Relaxed structures: amorphous SiO2/HfO2 with an oxide layer of 75% Nd and 25% Ge

Each slab has the added oxide between SiO2 below and HfO2 above. Learned potentials melted, quenched and relaxed it. DFT then relaxed only its middle, for up to 12 steps.

A slab (Ge2Hf24Nd6O109Si24), relaxed in r2SCAN:
165
Lattice="10.5 0 0 0 10.5 0 0 0 30" pbc="T T F"
O 7.487 4.775 5.486
O 4.785 4.361 5.595
O 6.222 2.207 5.758
O 9.976 4.324 5.919
O 2.153 3.563 5.955
Si 6.265 3.812 6.044
O 9.567 6.902 5.951
O 0.274 1.742 6.245
Si 8.825 5.439 6.249
O 1.538 8.068 6.171
O 9.984 9.557 6.34
O 6.051 10.086 6.318
O 8.296 1.01 6.412
Si 0.625 3.317 6.489
Si 3.409 4.463 6.478
O 2.889 5.972 6.5
O 4.306 8.141 6.575
Si 6.728 1.001 6.742
Si 10.488 8.053 6.689
Si 9.77 0.587 6.832
Si 2.859 7.511 6.939
Si 5.507 8.925 7.321
O 6.395 3.799 7.665
O 8.242 5.737 7.735
O 6.797 7.999 7.759
O 0.604 3.731 8.043
O 3.838 4.085 8.012
O 0.049 7.833 8.341
O 9.853 0.628 8.439
O 6.477 1.127 8.37
O 2.609 7.785 8.523
Si 7.15 6.618 8.552
O 4.895 9.647 8.639
Si 5.287 4.387 8.674
O 5.663 5.964 8.74
Si 1.26 8.159 9.362
Si 5.783 0.206 9.482
Si 0.84 3.522 9.652
Si 0.166 0.551 9.829
O 1.06 1.918 9.947
O 1.118 9.716 9.851
O 7.836 6.825 9.973
O 5.208 3.735 10.142
O 2.043 4.537 10.106
O 4.733 1.079 10.343
O 6.963 10.032 10.376
O 1.217 7.11 10.578
O 10.112 3.961 10.654
O 9.487 0.505 10.963
Si 5.005 2.484 11.119
Si 2.096 5.829 11.122
Si 8.242 10.054 11.403
Si 8.176 7.104 11.525
O 8.878 8.584 11.565
O 3.492 6.318 11.653
O 6.456 2.278 11.823
Si 10.122 4.648 12.138
O 9.224 6.004 12.095
O 3.823 2.625 12.234
O 1.14 5.343 12.401
O 6.874 7.151 12.405
O 7.571 0.063 12.823
Nd 4.867 7.406 13.09
Si 6.697 1.409 13.161
O 9.901 3.775 13.438
O 2.402 0.77 13.607
Si 3.667 1.77 13.623
O 0.953 9.017 13.639
O 5.17 1.024 13.752
O 7.405 2.27 14.283
Nd 0.778 6.914 14.251
Si 1.329 10.32 14.479
O 4.934 5.724 14.566
O 9.002 7.322 14.845
O 3.655 2.709 14.943
O 3.051 7.537 14.874
O 5.535 8.739 15.141
O 0.048 0.541 15.161
Nd 9.506 2.625 15.366
Si 3.771 6.178 15.528
O 2.461 5.184 15.621
O 2.167 9.901 15.836
O 8.146 4.452 15.986
Ge 8.803 6.037 16.032
Nd 7.603 9.027 15.966
Nd 5.859 2.357 16.053
Hf 3.926 9.043 16.305
O 1.255 2.719 16.42
Ge 2.766 3.559 16.355
O 7.708 0.772 16.506
O 0.054 5.988 16.53
O 4.627 0.42 16.659
O 4.384 3.987 17.035
O 4.201 6.864 16.971
O 7.833 6.941 17.24
Nd 0.954 0.605 17.682
O 9.546 1.837 18.174
O 9.34 9.613 18.214
O 2.414 4.28 18.336
O 3.167 9.396 18.262
O 2.859 1.655 18.401
O 6.13 1.911 18.373
O 6.267 9.634 18.354
Hf 7.932 0.678 18.541
O 9.51 4.406 18.498
Hf 0.743 5.513 18.46
Hf 4.179 5.531 18.611
Hf 4.506 0.597 18.726
O 6.186 4.868 18.701
Hf 8.024 5.75 18.941
O 2.291 6.728 19.041
O 9.986 6.841 19.245
O 4.684 7.258 19.71
Hf 9.54 8.618 19.944
Hf 2.572 2.959 20.003
Hf 9.7 2.995 19.975
Hf 6.148 3.214 20.015
Hf 2.817 8.395 19.956
Hf 6.161 8.559 20.036
O 0.876 1.874 20.081
O 7.88 2.032 20.148
O 7.715 7.335 20.091
O 4.466 2.007 20.287
O 0.959 9.304 20.268
O 0.866 4.469 20.399
O 4.248 4.517 20.404
O 7.9 9.874 20.449
O 7.909 4.504 20.549
O 4.425 9.783 20.465
O 2.642 3.342 22.119
O 6.145 3.338 22.117
O 9.64 3.34 22.116
O 2.647 8.591 22.123
O 6.14 8.59 22.116
O 9.642 8.589 22.119
O 2.642 0.619 22.315
O 6.14 0.618 22.316
O 9.642 0.616 22.313
O 2.643 5.87 22.313
O 6.143 5.867 22.311
O 9.643 5.869 22.314
Hf 0.892 4.757 22.601
Hf 4.392 4.755 22.599
Hf 7.891 4.755 22.6
Hf 0.892 10.006 22.604
Hf 4.391 10.004 22.605
Hf 7.89 10.005 22.601
Hf 2.642 2.092 23.703
Hf 6.142 2.092 23.704
Hf 9.641 2.093 23.701
Hf 2.644 7.341 23.705
Hf 6.143 7.342 23.701
Hf 9.643 7.342 23.704
O 0.891 0.947 24.128
O 4.39 0.946 24.13
O 7.892 0.947 24.126
O 0.889 3.389 24.075
O 4.393 3.387 24.075
O 7.892 3.389 24.077
O 0.893 6.196 24.128
O 4.394 6.194 24.126
O 7.893 6.196 24.125
O 0.891 8.637 24.079
O 4.395 8.637 24.081
O 7.889 8.638 24.076

A slab (Ge2Hf24Nd6O109Si24), relaxed in r2SCAN:
165
Lattice="10.5 0 0 0 10.5 0 0 0 29" pbc="T T F"
O 8.751 1.072 5.046
O 0.899 1.515 5.162
O 9.747 3.645 5.253
O 7.981 8.925 5.323
O 6.188 0.344 5.524
O 9.071 6.394 5.53
O 3.649 1.097 5.578
Si 9.928 2.061 5.633
Si 7.746 10.481 5.763
O 7.373 4.471 5.902
Si 8.949 4.845 6.035
Si 2.13 1.106 6.161
Si 8.864 7.868 6.205
O 10.311 8.581 6.284
Si 5.07 1.144 6.376
O 5.533 2.681 6.542
O 1.906 10.106 6.738
Si 6.373 3.944 7.053
O 9.815 1.931 7.262
O 2.064 2.247 7.294
O 8.029 0.079 7.369
O 5.334 5.141 7.394
Si 0.784 9.171 7.421
O 9.45 4.824 7.592
O 8.181 7.773 7.69
O 4.922 0.519 7.876
O 1.421 7.861 8.106
Si 9.256 0.728 8.201
O 7.304 3.575 8.346
O 10.433 10.126 8.433
O 3.167 4.187 8.543
Si 4.35 5.271 8.662
O 3.718 6.763 8.742
Si 2.384 2.801 8.758
O 3.309 9.379 8.816
Si 8.441 4.621 8.87
Si 2.688 7.933 9.083
Si 4.064 0.222 9.165
Si 7.673 7.523 9.196
O 7.575 5.921 9.292
O 3.177 1.546 9.546
O 6.24 8.261 9.529
O 8.974 1.106 9.748
O 1.127 3.185 9.663
O 9.343 4.23 10.126
O 5.081 4.879 10.055
O 1.183 5.697 10.366
O 8.685 8.002 10.359
Si 0.394 4.283 10.607
O 2.194 8.048 10.606
O 4.83 10.363 10.566
Si 5.765 9.035 10.896
Si 9.733 0.902 11.223
O 6.629 3.088 11.243
O 0.795 1.155 11.293
Si 5.271 3.993 11.406
Si 1.574 6.829 11.472
O 7.053 9.606 11.642
O 3.922 3.174 11.834
Si 8.469 8.78 11.787
O 5.011 7.991 11.864
O 9.582 9.915 11.879
Nd 2.819 1.074 12.183
O 8.865 1.893 12.184
O 0.391 4.115 12.191
O 2.942 6.395 12.343
O 0.398 7.244 12.419
Si 7.618 2.84 12.518
O 5.521 4.929 12.7
Si 3.952 7.573 13.052
O 8.346 7.832 13.079
O 8.23 4.207 13.171
O 3.05 8.81 13.491
O 6.697 2.179 13.68
O 1.953 2.659 13.71
Nd 3.307 4.563 13.774
O 4.501 0.636 13.949
Nd 7.081 6.161 13.901
Hf 10.203 4.33 14.059
O 4.682 6.787 14.257
O 1.22 0.032 14.355
O 1.29 5.434 14.537
Si 5.898 1.13 14.588
Nd 0.159 7.633 14.561
O 6.94 10.35 14.817
Ge 1.098 1.68 14.879
O 9.185 5.82 14.987
O 10.089 2.566 15.207
Nd 3.187 9.902 15.544
O 5.564 1.798 16.02
O 2.279 1.674 16.158
O 8.534 8.294 16.227
O 1.84 8.095 16.279
Ge 7.173 9.416 16.259
O 5.7 8.507 16.599
Nd 9.132 2.068 17.528
O 7.37 0.163 17.555
O 0.502 0.642 17.848
O 7.139 3.126 17.834
O 0.521 3.314 17.789
O 3.76 3.38 17.792
O 0.247 5.917 17.755
O 7.184 5.859 17.75
O 3.826 0.642 17.86
Hf 8.974 6.995 17.899
Hf 5.377 2.173 17.98
O 3.786 6.367 17.985
Hf 1.804 7.234 18.037
Hf 2.069 2.115 18.137
Hf 5.672 7.205 18.225
O 10.393 8.305 18.557
O 7.601 8.172 18.826
O 2.283 8.866 19.131
Hf 7.289 4.5 19.385
Hf 0.293 4.586 19.391
Hf 3.756 4.735 19.409
O 5.302 8.801 19.405
Hf 0.41 10.005 19.404
O 9.067 3.46 19.504
Hf 7.19 9.967 19.472
Hf 3.801 10.076 19.505
O 5.455 3.555 19.634
O 2.101 3.541 19.718
O 9.022 0.399 19.794
O 5.622 0.85 19.793
O 9.018 6 19.79
O 2.067 0.83 19.914
O 5.586 6.042 19.915
O 1.967 6.063 19.866
O 7.292 4.871 21.549
O 0.291 10.126 21.548
O 3.792 10.121 21.546
O 7.296 10.12 21.547
O 0.299 4.877 21.553
O 3.79 4.869 21.551
O 3.793 2.147 21.743
O 7.295 2.147 21.742
O 0.294 2.154 21.739
O 0.295 7.402 21.742
O 3.793 7.396 21.745
O 7.295 7.397 21.743
Hf 2.042 1.036 22.029
Hf 5.543 1.034 22.03
Hf 9.046 1.034 22.032
Hf 2.043 6.284 22.037
Hf 5.543 6.283 22.034
Hf 9.046 6.285 22.033
Hf 0.295 3.62 23.134
Hf 3.793 3.619 23.134
Hf 7.295 3.618 23.132
Hf 0.295 8.872 23.133
Hf 3.795 8.87 23.131
Hf 7.296 8.87 23.132
O 2.044 4.913 23.513
O 5.542 4.912 23.506
O 9.041 4.912 23.504
O 2.042 10.165 23.501
O 5.543 10.162 23.503
O 9.042 10.163 23.507
O 2.042 2.47 23.558
O 5.544 2.47 23.557
O 9.046 2.471 23.56
O 2.044 7.724 23.561
O 5.545 7.721 23.557
O 9.046 7.721 23.56

A slab (Ge2Hf24Nd6O109Si24), relaxed in r2SCAN:
165
Lattice="10.5 0 0 0 10.5 0 0 0 29" pbc="T T F"
O 1.021 2.878 5.19
O 8.848 3.365 5.17
O 9.662 0.844 5.321
O 8.934 8.699 5.318
O 3.728 3.622 5.356
O 1.872 5.429 5.377
O 8.555 5.945 5.4
O 5.6 1.878 5.658
Si 10.038 2.383 5.71
O 6.349 4.383 5.652
Si 2.183 3.877 5.786
Si 7.954 4.515 5.916
O 3.03 7.819 6.004
Si 5.149 3.364 6.104
Si 9.135 7.288 6.119
Si 8.817 10.15 6.052
O 4.617 9.996 6.173
O 7.244 10.468 6.169
Si 1.817 6.752 6.332
O 0.26 7.228 6.297
Si 5.798 0.552 6.549
Si 4.233 8.568 6.839
O 5.679 7.827 7.034
O 10.024 2.492 7.338
O 2.139 3.711 7.407
O 8.171 4.303 7.532
O 8.223 7.359 7.478
O 9.385 9.998 7.554
O 4.959 3.397 7.732
O 2.187 6.271 7.844
O 5.723 0.973 8.131
Si 6.803 7.678 8.203
Si 9.48 3.697 8.28
O 0.044 4.913 8.382
Si 1.66 4.864 8.439
O 3.749 8.803 8.353
O 1.15 9.013 8.351
Si 10.202 9.527 8.835
Si 5.435 2.395 8.899
Si 2.49 9.283 9.195
O 6.82 8.908 9.301
O 2.532 0.391 9.367
O 6.267 6.614 9.352
O 9.294 3.115 9.748
O 10.211 0.308 9.827
O 9.624 8.292 9.775
O 4.246 2.229 9.945
O 6.55 3.062 9.89
O 2.163 4.599 9.946
Si 3.135 1.278 10.548
Si 6.36 7.815 10.488
O 2.621 8.576 10.648
O 2.097 2.303 11.223
Si 9.442 3.222 11.347
Si 9.078 8.173 11.308
O 5.118 8.346 11.347
Si 6.505 3.714 11.392
Si 1.862 3.918 11.395
Si 10.073 0.285 11.453
O 7.6 7.527 11.466
O 3.788 0.236 11.655
O 0.263 4.095 11.742
O 5.711 5.098 11.678
Si 3.716 9.053 11.748
O 8.058 3.863 11.895
O 8.921 9.696 11.867
O 9.518 1.729 11.962
O 0.933 10.315 12.092
O 10.032 7.209 12.202
O 5.699 2.783 12.512
O 2.797 4.629 12.528
O 3.404 8.836 13.296
Hf 4.697 4.668 13.355
Nd 2.111 0.483 13.798
O 1.756 2.622 13.798
Ge 9.832 6.719 13.869
Nd 6.364 1.452 14.268
O 8.43 5.819 14.348
O 6.573 9.516 14.344
O 5.012 6.321 14.413
O 0.834 6.198 14.533
Hf 1.545 4.23 14.736
O 9.413 8.301 14.689
O 9.993 3.735 14.864
O 6.11 3.957 14.905
O 0.233 0.55 15.181
O 4.285 0.986 15.158
O 3.495 4.492 15.227
Nd 4.656 8.383 15.191
Ge 7.786 8.682 15.282
O 8.065 2.187 15.531
Hf 8.094 4.277 15.574
O 2.601 9.722 15.978
Hf 10.084 2.142 16.099
O 7.008 7.438 16.215
Hf 5.037 5.274 16.323
Si 3.672 0.337 16.516
O 8.25 9.856 16.497
O 1.426 3.144 16.564
Nd 0.241 9.258 16.553
O 6.986 5.061 17.208
O 4.436 7.018 17.204
O 9.243 3.798 17.349
O 4.865 10.072 17.319
O 3.122 1.32 17.691
O 9.732 0.814 17.762
O 4.366 4.112 17.831
O 9.653 7.507 17.757
Hf 7.768 6.87 18.14
Hf 2.485 3.382 18.276
Hf 7.714 10.377 18.354
O 1.234 4.934 18.728
O 6.812 8.618 18.708
O 6.343 1.29 18.838
O 1.12 9.428 18.811
Hf 4.495 0.669 19.197
Hf 9.942 3.977 19.183
Hf 4.756 7.529 19.198
O 0.941 2.403 19.309
Nd 6.148 3.842 19.397
O 6.226 6.167 19.415
Nd 0.831 7.146 19.44
Hf 0.19 0.523 19.466
O 8.995 5.785 19.661
O 3.774 2.478 19.82
O 3.32 6.361 19.812
O 3.87 9.378 19.813
O 8.966 9.839 19.786
O 8.645 2.583 19.852
O 4.893 0.737 21.449
O 10.14 0.734 21.43
O 4.891 4.236 21.449
O 10.14 4.229 21.434
O 4.893 7.731 21.448
O 10.141 7.735 21.432
O 2.365 0.733 21.637
O 7.612 0.73 21.633
O 2.366 4.23 21.639
O 7.611 4.232 21.627
O 2.367 7.735 21.638
O 7.612 7.73 21.624
Hf 3.483 2.481 21.935
Hf 8.729 2.482 21.912
Hf 3.484 5.983 21.932
Hf 8.731 5.981 21.912
Hf 3.481 9.484 21.931
Hf 8.729 9.481 21.911
Hf 0.888 0.731 23.02
Hf 6.148 0.729 23.031
Hf 0.892 4.228 23.022
Hf 6.148 4.231 23.028
Hf 0.892 7.732 23.019
Hf 6.149 7.728 23.026
O 4.853 2.485 23.408
O 7.296 2.482 23.445
O 10.098 2.481 23.387
O 2.038 5.981 23.448
O 4.852 5.983 23.408
O 7.297 5.981 23.442
O 10.099 5.982 23.386
O 4.852 9.484 23.403
O 7.296 9.475 23.445
O 10.096 9.487 23.385
O 2.04 2.479 23.456
O 2.037 9.482 23.452

A slab (Ge2Hf24Nd6O109Si24), relaxed in r2SCAN:
165
Lattice="10.5 0 0 0 10.5 0 0 0 29" pbc="T T F"
O 0.058 4.29 5.037
O 0.013 8.662 5.029
O 9.067 2.102 5.145
O 8.322 10.027 5.107
O 1.52 6.485 5.279
O 8.272 7.332 5.302
O 6.614 1.457 5.426
O 2.605 4.09 5.402
O 2.578 8.879 5.368
O 8.034 4.657 5.499
Si 9.26 3.594 5.706
Si 9.034 8.709 5.678
Si 8.101 0.973 5.781
Si 1.323 4.971 5.776
Si 1.286 8.006 5.757
O 4.821 10.1 5.792
O 4.25 2.17 5.886
O 4.728 7.453 5.923
O 4.949 4.838 6.224
Si 3.943 8.838 6.219
Si 5.319 1.043 6.282
Si 3.852 3.66 6.314
Si 8.076 6.075 6.306
Si 5.199 6.271 6.929
O 6.773 6.34 7.19
O 9.481 3.463 7.323
O 9.126 8.83 7.303
O 8.233 0.871 7.404
O 1.112 4.947 7.404
O 9.29 6.03 7.387
O 1.049 8.034 7.369
O 3.565 8.89 7.798
O 5.707 0.946 7.872
O 3.523 3.583 7.874
Si 10.117 4.784 8.027
Si 10.39 8.672 8.305
O 4.507 6.543 8.376
Si 7.152 0.854 8.623
O 1.491 1.993 8.651
O 0.291 10.171 8.652
Si 3.9 7.891 9.026
Si 2.683 3.031 9.123
O 7.124 9.927 9.393
O 7.31 2.077 9.627
O 10.016 4.828 9.607
O 9.903 7.818 9.604
Si 0.934 0.752 9.654
O 2.218 4.467 9.772
O 2.639 7.316 9.917
O 4.876 8.594 10.14
O 3.577 2.304 10.261
O 10.178 1.52 10.39
Si 2.567 5.788 10.608
Si 6.387 9.132 10.564
O 1.947 10.438 10.602
O 7.381 7.87 10.814
Si 8.996 7.764 10.957
Si 10.302 5.173 11.166
Nd 7.342 3.512 11.287
O 1.202 5.905 11.539
O 3.824 5.693 11.568
O 9.145 6.245 11.566
Si 10.03 2.09 11.895
Si 3.937 2.424 11.852
O 10.026 3.767 11.868
O 9.58 8.969 11.873
O 6.186 9.984 11.911
O 5.372 3.101 12.03
Nd 2.794 9.067 12.209
O 4.065 0.882 12.532
O 8.544 1.871 12.525
O 0.718 1.494 12.702
O 2.85 3.267 12.678
Si 5.396 0.102 13.217
Hf 3.328 5.135 13.49
Ge 9.976 9.306 13.54
O 7.643 4.014 13.619
O 1.198 9.499 13.73
O 2.978 7.04 13.901
O 4.587 9.364 13.904
O 6.379 0.947 14.143
O 5.037 5.322 14.443
O 9.403 0.203 14.489
O 9.123 8.103 14.452
Nd 1.423 1.422 14.71
Hf 8.048 2.049 14.674
Ge 6.669 4.779 14.822
O 2.462 4.129 15.109
O 9.939 2.699 15.224
O 10.291 5.521 15.361
Nd 4.389 7.702 15.583
O 7.073 6.236 15.745
O 3.796 1.855 15.834
O 6.853 3.431 15.948
Hf 9.087 6.888 16.018
Si 3.102 3.259 16.305
Hf 9.441 10.005 16.487
O 8.132 1.084 16.63
Hf 10.475 4.037 16.631
O 0.866 0.269 16.675
O 0.089 8.173 16.779
O 1.681 2.793 17.012
O 8.148 8.551 17.11
O 4.072 4.084 17.262
O 2.826 7.372 17.253
O 4.891 9.603 17.257
Hf 4.75 1.053 17.488
O 8.869 5.159 17.518
Nd 6.481 4.698 18.026
O 0.933 5.23 18.127
O 9.952 2.622 18.33
Hf 1.342 8.109 18.347
O 6.222 2.104 18.393
O 4.84 6.215 18.428
Hf 1.107 1.163 18.462
Hf 2.989 5.384 18.544
O 9.597 10.428 18.509
O 3.172 1.234 18.555
Hf 8.189 1.54 18.749
Hf 8.473 8.542 19.14
O 7.307 6.996 19.212
O 10.16 7.291 19.24
Nd 5.135 8.317 19.213
Hf 9.679 5.341 19.379
O 1.598 9.818 19.371
O 7.116 10.101 19.466
O 7.864 3.783 19.748
O 2.385 6.899 19.831
O 2.803 3.957 19.851
O 8.721 1.208 20.761
O 0.923 1.55 20.789
O 3.878 9.285 20.947
O 0.496 4.815 20.992
O 8.836 5.915 21.13
O 5.419 5.129 21.246
O 9.008 8.746 21.186
O 6.324 8.503 21.327
Hf 1.927 3.298 21.492
Hf 6.911 3.611 21.513
Hf 2.213 10.453 21.527
Hf 7.353 10.349 21.595
O 6.216 1.689 21.668
Hf 1.819 6.56 21.749
O 1.361 8.528 21.863
O 3.24 1.849 22.019
Hf 7.491 7.032 22.275
Hf 9.91 1.534 22.437
O 2.855 4.755 22.498
O 8.544 3.029 22.559
Hf 9.699 4.842 22.655
Hf 4.699 8.669 22.73
Hf 10.084 8.812 22.896
O 0.731 0.084 23.048
O 7.421 5.105 22.961
O 3.402 7.082 22.956
Hf 4.826 1.439 23.1
O 0.507 3.222 23.08
Hf 4.709 5.342 23.061
O 0.282 6.502 23.141
O 8.733 10.49 23.103
O 6.017 10.25 23.221
O 3.504 10.231 23.26
O 5.787 7.055 23.494
O 5.156 3.389 23.575
O 8.55 7.79 23.668

A slab (Ge2Hf24Nd6O109Si24), relaxed in r2SCAN:
165
Lattice="10.5 0 0 0 10.5 0 0 0 29" pbc="T T F"
O 4.976 3.59 5.086
O 7.311 4.863 5.138
O 5.118 6.359 5.147
O 6.064 8.851 5.199
O 5.819 0.955 5.288
O 8.28 0.032 5.419
O 8.697 2.614 5.393
O 0.345 1.408 5.465
O 3.318 1.573 5.565
Si 5.746 4.946 5.603
Si 4.845 2.131 5.838
O 3.46 8.271 5.802
Si 6.719 10.214 5.823
O 9.864 5.05 5.896
Si 5.002 7.804 5.876
Si 9.296 1.217 5.969
Si 8.514 4.124 5.95
Si 1.825 1.175 6.143
O 1.703 10.051 6.148
O 1.164 7.209 6.354
Si 2.095 8.552 6.628
Si 0.31 5.913 6.928
O 5.679 4.941 7.236
O 5.481 2.404 7.348
O 1.847 2.175 7.431
O 7.958 3.794 7.447
O 5.318 7.782 7.476
O 6.62 9.999 7.461
O 9.252 0.925 7.598
O 1.253 4.799 7.66
Si 6.4 3.652 7.92
O 9.771 6.56 7.953
O 2.117 8.838 8.227
Si 1.799 3.466 8.409
Si 5.643 9.071 8.41
O 8.858 8.914 8.627
O 4.357 10.012 8.728
Si 9.001 0.025 8.926
O 3.147 3.876 9.212
Si 9.425 7.47 9.281
Si 2.949 9.629 9.32
O 0.679 3.071 9.505
O 6.275 3.732 9.481
O 10.314 0.187 9.833
O 2.354 0.483 9.933
O 7.791 0.539 9.883
O 6.097 8.496 9.858
O 8.427 6.517 10.155
O 0.118 7.787 10.412
O 3.067 8.529 10.44
Si 1.011 0.493 10.822
Si 3.247 4.409 10.755
O 3.649 5.982 10.809
Si 0.521 3.283 11.116
Si 6.059 3.657 11.052
Si 7.388 0.811 11.447
O 4.492 3.643 11.448
O 6.729 2.285 11.537
O 9.581 3.711 11.517
O 1.837 4.209 11.52
Si 3.384 7.403 11.498
Si 6.075 8.587 11.495
O 0.903 1.79 11.74
O 6.817 4.943 11.694
Si 7.905 6.195 11.675
Si 0.65 8.184 11.917
O 1.075 9.794 11.931
O 6.318 10.142 11.873
O 7.207 7.615 12.085
O 4.712 7.998 12.217
O 2.013 7.357 12.387
O 8.586 0.888 12.507
O 8.84 5.807 12.916
O 10.144 8.219 13.147
Nd 8.381 3.448 13.491
Nd 10.011 0.025 13.95
O 6.229 2.809 14.095
O 10.482 2.71 14.228
O 2.942 3.345 14.825
Nd 9.314 6.829 14.918
O 8.291 8.842 15.023
Ge 1.399 2.601 15.198
O 1.418 0.811 15.414
Hf 4.903 2.677 15.398
O 8.261 4.78 15.536
O 4.724 0.71 15.882
O 8.936 0.776 15.926
O 5.135 4.688 15.915
Nd 3.105 9.652 15.919
Nd 3.168 5.827 16.043
O 0.772 7.627 15.963
O 4.327 7.765 16.116
Ge 8.113 9.829 16.408
O 1.09 3.23 16.844
Hf 6.854 4.585 16.882
O 6.389 2.559 17.008
O 6.705 9.715 17.441
O 6.906 6.56 17.542
Nd 0.177 0.997 17.718
O 3.892 2.413 17.717
O 1.575 9.544 17.725
O 1.593 6 17.834
O 9.283 9.358 17.755
O 9.522 6.171 17.874
Hf 5.343 0.992 17.954
O 9.315 2.891 17.996
O 4.224 6.111 18.043
Hf 0.447 7.805 17.993
Hf 5.322 7.803 18.042
O 4.194 9.682 18.01
Hf 0.15 4.459 18.248
O 7.15 4.432 18.987
O 6.965 1.008 19.281
O 1.794 1.026 19.406
Hf 8.09 6.326 19.372
Hf 3.06 2.665 19.492
Hf 8.1 2.699 19.51
O 1.66 4.17 19.513
Hf 2.918 6.022 19.518
Hf 2.779 9.688 19.477
Hf 8.095 9.685 19.498
O 1.731 7.857 19.586
O 6.893 8.039 19.558
O 4.331 0.945 19.899
O 9.423 0.851 19.87
O 4.236 7.887 19.883
O 9.466 7.946 19.864
O 4.16 4.38 20.019
O 9.485 4.512 19.971
O 3.075 2.67 21.581
O 8.326 2.666 21.58
O 3.077 6.163 21.575
O 8.325 6.168 21.576
O 3.075 9.68 21.573
O 8.323 9.678 21.572
O 0.35 2.668 21.779
O 5.601 2.665 21.769
O 0.348 6.165 21.773
O 5.599 6.161 21.776
O 0.348 9.67 21.769
O 5.597 9.665 21.773
Hf 4.482 0.915 22.061
Hf 9.732 0.918 22.064
Hf 4.482 4.412 22.067
Hf 9.734 4.415 22.067
Hf 4.488 7.913 22.063
Hf 9.735 7.918 22.059
Hf 1.819 2.667 23.167
Hf 7.066 2.663 23.162
Hf 1.82 6.165 23.158
Hf 7.07 6.162 23.161
Hf 1.819 9.67 23.157
Hf 7.07 9.667 23.158
O 3.108 0.918 23.535
O 8.357 0.915 23.537
O 3.11 4.417 23.539
O 8.358 4.417 23.535
O 3.112 7.919 23.528
O 8.362 7.919 23.529
O 0.666 0.915 23.59
O 5.915 0.915 23.587
O 0.669 4.419 23.593
O 5.918 4.411 23.591
O 0.673 7.918 23.581
O 5.923 7.913 23.587
